Relaxed point defects in Li3PS4 (Pmn21)

Each is one defect in a periodic cell, named by the atoms that it adds and removes. Nearby atoms may have rearranged, and its site needn't be the most stable one. Unless it was free, the lattice is the bulk crystal's, which may come from another functional.

S in place of one Li atom (Li23P8S33, charge -3), loosely relaxed in r2SCAN:
64
Lattice="7.7336 6.5777 -6.1871 7.7336 -6.5777 -6.1871 -7.7336 6.5777 -6.1871" pbc="T T T"
P 7.728 5.32 -15.492
Li 3.877 5.618 -15.442
S 6.037 4.33 -14.857
S 9.419 4.337 -14.848
S 4.029 7.887 -14.516
P 4.238 1.073 -12.465
P 11.263 1.079 -12.495
P 3.926 7.78 -12.468
Li 5.713 4.422 -12.423
Li 9.761 4.441 -12.421
Li 2.066 11.301 -12.414
Li 1.579 4.446 -12.159
Li 7.77 0.702 -12.105
S 12.986 1.966 -11.993
S 2.566 1.994 -11.857
S 3.76 5.819 -11.863
S 5.892 2.069 -11.773
S 9.636 2.088 -11.762
S 2.286 8.856 -11.84
S 0.025 2.849 -11.479
S 7.734 5.23 -11.389
S 0.004 11.913 -11.326
S 0.004 6.082 -11.217
Li -1.47 2.16 -9.813
Li 1.47 2.166 -9.732
Li 5.786 1.986 -9.36
Li 3.823 5.496 -9.387
Li -1.783 8.575 -9.444
Li 1.702 8.585 -9.439
Li 3.856 -0.958 -9.268
Li 9.7 2.01 -9.347
P 7.73 5.316 -9.338
P -0.018 5.545 -9.27
P 7.746 -1.304 -9.237
S 7.75 0.701 -8.739
S 6.045 4.329 -8.674
S -1.68 4.437 -8.744
S 1.632 4.444 -8.699
S 9.421 4.35 -8.662
S 6.045 -2.118 -8.495
S 9.438 -2.139 -8.496
S -0.019 0.604 -8.498
S 3.581 7.645 -8.373
S 3.708 1.308 -8.345
S -0.039 7.324 -8.289
S -3.677 7.703 -8.335
Li 9.528 -4.577 -7.932
Li 7.729 1.454 -6.369
P 3.806 1.199 -6.294
Li -1.884 4.239 -6.32
Li 1.911 4.245 -6.285
Li 5.684 4.722 -6.245
Li 6.175 -2.161 -5.986
Li 0 0.887 -6.047
S 3.981 -0.758 -5.683
S 5.445 2.276 -5.663
S -3.565 5.714 -5.574
S 3.599 5.73 -5.573
S -2.157 2.017 -5.424
S 2.158 2.009 -5.443
S 0.01 5.081 -5.087
Li 3.885 -1.018 -3.2
S -0.023 0.593 -2.413
Li -1.936 1.994 -2.061

S in place of one Li atom (Li23P8S33, charge -2, atomic moments summing to 0.6 μB), loosely relaxed in r2SCAN:
64
Lattice="7.7336 6.5777 -6.1871 7.7336 -6.5777 -6.1871 -7.7336 6.5777 -6.1871" pbc="T T T"
P 7.729 5.388 -15.517
Li 3.892 5.647 -15.412
S 6.048 4.383 -14.874
S 9.412 4.388 -14.869
S 4.019 7.907 -14.493
P 11.305 1.039 -12.5
P 4.191 1.057 -12.475
Li 5.727 4.412 -12.445
Li 9.743 4.424 -12.445
P 3.899 7.766 -12.45
Li 2 11.218 -12.397
Li 1.793 4.433 -12.304
Li 7.766 0.742 -12.197
S 12.987 2.022 -11.979
S 2.533 2.05 -11.882
S 3.785 5.795 -11.862
S 5.833 2.049 -11.772
S 9.693 2.061 -11.767
S 2.208 8.773 -11.83
S 0.022 3.093 -11.437
S 7.733 5.199 -11.397
S 0.003 12.061 -11.346
S -0.005 5.802 -11.224
Li -1.537 2.19 -9.721
Li 1.542 2.194 -9.656
Li 3.848 5.478 -9.381
Li -1.826 8.643 -9.429
Li 1.761 8.647 -9.422
P 7.74 -1.289 -9.287
Li 5.794 2.003 -9.34
Li 9.689 2.016 -9.334
P 7.732 5.322 -9.349
Li 3.841 -0.931 -9.231
P -0.017 5.503 -9.208
S 7.745 0.692 -8.737
S 6.05 4.35 -8.669
S 9.415 4.361 -8.659
S 9.434 -2.153 -8.566
S 6.041 -2.135 -8.56
S -1.676 4.439 -8.636
S 1.633 4.446 -8.603
S -0.013 0.666 -8.491
S -0.033 7.364 -8.406
S 3.606 7.629 -8.367
S 3.715 1.329 -8.325
S -3.68 7.665 -8.338
Li 7.733 1.255 -6.359
P 3.84 1.184 -6.28
Li -1.944 4.249 -6.22
Li 1.948 4.245 -6.194
Li 5.744 4.641 -6.222
Li 5.949 -2.172 -6.118
Li 0.004 0.903 -5.992
S 3.956 -0.786 -5.688
S 5.527 2.196 -5.653
S -3.665 5.731 -5.536
S 3.679 5.723 -5.535
S -2.216 2.016 -5.37
S 2.225 2.002 -5.386
S 0.002 5.117 -5.137
Li 3.86 -1.059 -3.2
S -0.014 0.635 -2.501
Li -1.942 1.984 -2.133
Li 1.849 1.985 -1.885
